Relaxed surfaces of RaGeAg2S4 (P3121)

Miller indices refer to the conventional cell with roughly a = 6.6 Å, c = 16.3 Å. A slab's termination, or an adsorbate's site, needn't be the most stable one. Unless it was free, the lattice is the bulk crystal's, which may come from another functional.

A (01-12) slab (18 Ag, 9 Ge, 9 Ra and 36 S atoms), relaxed in r2SCAN+rVV10:
72
Lattice="6.4919 0 0 0 19.7372 0 0 0 30.3466" pbc="T T F"
S 1.419 7.4 8.566
Ag 2.225 5.197 8.652
S 2.873 16.213 8.745
S 1.671 2.926 8.873
S 0.37 13.824 9.136
Ag 5 15.287 9.262
Ag 2.362 18.292 9.658
S 1.788 10.57 10.059
Ra 5.01 11.363 10.081
S 4.552 8.209 10.152
Ge 2.355 8.422 10.269
Ge 1.737 15.045 10.32
Ra 6.09 5.453 10.682
Ge 2.436 2.406 10.834
S 4.642 2.54 10.94
S 1.932 0.238 11.201
Ra 5.277 19.136 11.26
S 3.115 13.815 11.556
S 0.649 16.396 11.771
S 1.572 7.676 12.24
Ag 5.018 15.229 12.267
Ag 5.754 8.619 12.447
Ag 1.907 11.288 12.372
S 1.444 3.374 12.582
Ag 2.588 5.451 13.18
S 4.572 10.663 13.179
Ag 5.291 2.706 13.279
S 4.851 6.361 13.608
Ag 1.829 18.65 13.586
S 3.876 17.377 13.69
S 6.37 0.246 14.151
Ra 1.855 14.772 14.535
S 1.293 11.542 14.714
S 5.092 13.917 14.706
Ge 5.573 11.744 14.829
Ra 2.853 8.628 15.173
Ge 5.099 18.496 15.173
Ge 5.573 5.511 15.518
S 5.092 3.339 15.641
S 1.293 5.714 15.633
Ra 1.855 2.484 15.812
S 6.37 17.009 16.196
S 4.851 10.894 16.738
S 3.876 19.616 16.657
Ag 1.829 18.343 16.761
Ag 5.291 14.55 17.067
S 4.572 6.593 17.168
Ag 2.588 11.804 17.166
S 1.444 13.882 17.765
Ag 5.754 8.636 17.899
Ag 1.907 5.967 17.974
Ag 5.018 2.027 18.08
S 1.572 9.579 18.107
S 0.649 0.859 18.575
S 3.115 3.44 18.791
S 1.932 17.017 19.146
Ra 5.277 17.857 19.086
S 4.642 14.716 19.406
Ge 2.436 14.85 19.513
Ra 6.09 11.803 19.665
Ge 1.737 2.211 20.026
Ge 2.355 8.833 20.078
S 4.552 9.047 20.195
Ra 5.01 5.893 20.265
S 1.788 6.685 20.288
Ag 2.362 18.701 20.689
Ag 5 1.969 21.085
S 0.37 3.431 21.21
S 1.671 14.33 21.474
S 2.873 1.042 21.601
Ag 2.225 12.058 21.695
S 1.419 9.855 21.78

A (10-14) slab (24 Ag, 12 Ge, 12 Ra and 48 S atoms), relaxed in r2SCAN+rVV10 with the first 40 atoms held:
96
Lattice="6.4919 0 0 0 27.7283 0 0 0 29.7359" pbc="T T F"
S 4.847 9.463 12.194
Ag 2.11 13.76 12.767
S 1.298 11.453 12.854
Ra 5.056 16.252 12.864
Ge 5.578 11.368 13.053
Ag 2.645 3.918 13.2
Ra 6.119 6.511 13.223
Ag 2.645 9.105 13.247
Ag 1.737 18.423 13.193
Ge 5.074 20.375 13.223
Ag 1.737 22.328 13.254
Ge 5.578 1.654 13.393
S 1.298 1.569 13.592
Ra 5.056 24.499 13.582
Ag 2.11 26.99 13.68
S 4.847 3.56 14.253
S 3.808 18.962 14.381
S 1.794 24.699 14.538
S 4.632 27.688 14.478
S 6.343 21.526 14.628
S 3.097 14.665 15.108
S 5.04 11.492 15.198
S 1.386 8.503 15.258
S 0.562 17.229 15.355
S 1.601 4.903 15.483
S 4.544 6.894 16.143
Ag 5.356 9.201 16.056
Ra 1.81 11.692 16.153
Ge 2.332 6.808 16.342
Ra 2.873 1.951 16.512
Ag 5.891 4.545 16.536
Ag 4.983 13.863 16.482
Ge 1.829 15.816 16.512
Ag 4.983 17.768 16.543
Ag 5.891 27.086 16.489
Ge 2.332 24.823 16.682
Ra 1.81 19.939 16.871
S 4.544 24.738 16.881
Ag 5.356 22.431 16.969
S 1.601 26.728 17.542
S 1.725 5.977 7.942
S 2.982 23.644 8.454
Ag 5.983 6.03 8.739
S 1.985 17.789 8.702
S 0.64 26.449 8.771
S 1.848 13.952 8.954
S 4.765 15.765 9.635
Ag 6.227 17.654 9.589
Ge 2.567 15.909 9.742
Ra 1.92 20.805 9.796
Ag 4.936 23.536 9.824
Ge 1.817 24.915 9.833
Ge 2.178 6.243 10.052
Ra 2.832 11 10.132
Ag 5.157 26.456 10.109
Ag 6.391 13.741 10.325
Ra 1.859 1.328 10.415
S 4.382 6.191 10.471
Ag 5.067 3.899 10.791
S 1.446 8.112 10.985
S 0.51 23.53 11.047
S 5.101 1.508 11.198
S 1.314 4.494 11.236
S 3.113 26.046 11.297
S 6.324 19.255 11.759
S 4.677 13.04 11.913
S 1.848 16.066 11.891
S 3.831 21.83 12.086
S 0.585 14.361 17.649
S 5.094 20.125 17.845
S 1.431 23.151 17.822
S 3.078 16.936 17.976
S 6.359 10.144 18.439
S 4.56 3.969 18.499
S 1.855 6.955 18.538
S 3.756 12.661 18.689
S 4.692 0.351 18.751
Ag 1.821 4.563 18.944
S 1.136 2.272 19.264
Ra 5.105 7.135 19.321
Ag 3.145 22.45 19.411
Ag 1.911 9.735 19.627
Ra 6.078 25.191 19.604
Ge 5.424 2.22 19.684
Ge 5.063 11.276 19.903
Ag 1.69 12.655 19.912
Ra 5.166 15.386 19.94
Ge 5.813 20.282 19.994
Ag 2.982 18.537 20.147
S 1.519 20.426 20.101
S 5.094 22.239 20.782
Ag 2.737 2.432 20.997
S 3.886 9.742 20.965
S 5.231 18.402 21.034
S 6.228 12.547 21.282
S 4.971 2.485 21.794

A (0001) slab (12 Ag, 6 Ge, 6 Ra and 24 S atoms), relaxed in r2SCAN+rVV10 with the first 22 atoms held:
48
Lattice="6.4919 0 0 0 11.2443 0 0 0 32.1411" pbc="T T F"
S 3.097 0.111 12.475
S 6.343 5.734 12.475
Ra 1.81 3.134 13.367
Ra 5.056 8.757 13.367
S 5.04 2.738 14.259
S 1.794 8.36 14.259
Ag 5.356 5.098 14.904
Ag 2.11 10.72 14.904
S 1.386 5.197 15.959
S 4.632 10.819 15.959
Ge 5.578 1.584 16.071
Ge 2.332 7.206 16.071
S 1.298 1.398 16.182
S 4.544 7.02 16.182
Ag 2.645 3.532 17.238
Ag 5.891 9.155 17.238
S 4.847 2.626 17.882
S 1.601 8.248 17.882
Ra 2.873 0 18.774
Ra 6.119 5.622 18.774
S 1.601 2.996 19.666
S 4.847 8.618 19.666
Ra 1.789 8.114 8.474
S 6.286 5.643 8.782
S 2.945 11.119 8.758
Ag 1.608 4.379 9.774
Ag 4.954 10.464 9.866
S 0.558 1.936 10.531
Ge 1.806 0.126 10.649
Ge 5.074 5.598 10.636
S 3.858 7.49 10.646
S 3.752 3.843 10.75
S 0.458 9.57 10.845
Ag 4.927 1.613 11.705
Ag 1.851 7.032 11.954
Ag 5.953 1.946 20.158
Ag 2.65 7.781 20.595
S 4.475 4.386 21.32
S 1.268 9.939 21.309
S 4.588 0.454 21.502
Ge 2.255 4.129 21.474
Ge 5.573 9.634 21.525
S 1.239 6.044 21.661
Ag 1.894 0.754 22.327
Ag 4.788 6.562 22.315
S 1.954 2.919 23.39
S 4.905 8.701 23.36
Ra 5.234 2.54 23.648

A (10-12) slab (18 Ag, 9 Ge, 9 Ra and 36 S atoms), relaxed in r2SCAN+rVV10:
72
Lattice="6.4919 0 0 0 19.7372 0 0 0 29.1513" pbc="T T F"
S 4.872 1.23 7.929
S 1.37 3.454 7.952
S 0.579 10.012 8.4
S 1.513 16.608 8.428
Ge 5.911 2.99 8.561
Ag 6.095 15.338 8.878
S 2.961 7.354 8.957
Ra 1.878 12.884 9.13
Ag 2.895 1.662 9.257
Ag 5.088 10.296 9.686
S 5.027 13.376 9.743
Ge 1.772 8.922 9.902
S 4.972 4.335 9.98
Ra 6.153 18.71 10.001
Ag 4.9 7.405 10.382
Ag 2.689 16.371 10.506
Ra 1.726 5.028 10.884
S 3.06 10.449 10.955
S 1.373 1.567 11.146
S 0.463 8.015 11.509
Ag 5.303 2.576 11.743
Ge 5.487 14.205 11.769
S 4.712 16.287 11.913
S 1.202 14.204 12.008
S 4.496 0.372 12.538
S 1.557 17.996 12.611
Ge 2.281 0.343 12.777
Ag 1.964 12.06 12.894
S 3.742 6.65 12.998
S 4.531 12.982 13.354
S 6.273 4.176 13.596
Ra 4.988 9.663 13.602
Ag 5.855 18.037 13.734
Ag 1.645 7.457 13.96
S 1.738 10.149 14.419
Ge 4.959 5.685 14.576
Ra 2.777 15.553 14.576
S 1.738 1.22 14.732
Ag 1.645 3.912 15.191
Ag 5.855 13.069 15.417
Ra 4.988 1.706 15.549
S 6.273 7.193 15.556
S 4.531 18.125 15.797
S 3.742 4.719 16.153
Ag 1.964 19.047 16.257
Ge 2.281 11.026 16.374
S 1.557 13.111 16.541
S 4.496 10.998 16.613
S 1.202 16.903 17.144
S 4.712 14.819 17.238
Ag 5.303 8.793 17.409
Ge 5.487 16.902 17.382
S 0.463 3.354 17.643
S 1.373 9.802 18.006
S 3.06 0.921 18.196
Ra 1.726 6.342 18.267
Ag 2.689 14.735 18.645
Ag 4.9 3.964 18.769
Ge 1.772 2.448 19.249
S 4.972 7.034 19.171
Ra 6.153 12.396 19.15
S 5.027 17.73 19.408
Ag 5.088 1.073 19.465
Ag 2.895 9.707 19.894
Ra 1.878 18.223 20.021
S 2.961 4.015 20.195
Ag 6.095 15.769 20.273
Ge 5.911 8.379 20.59
S 1.513 14.499 20.723
S 0.579 1.357 20.752
S 1.37 7.916 21.2
S 4.872 10.139 21.222
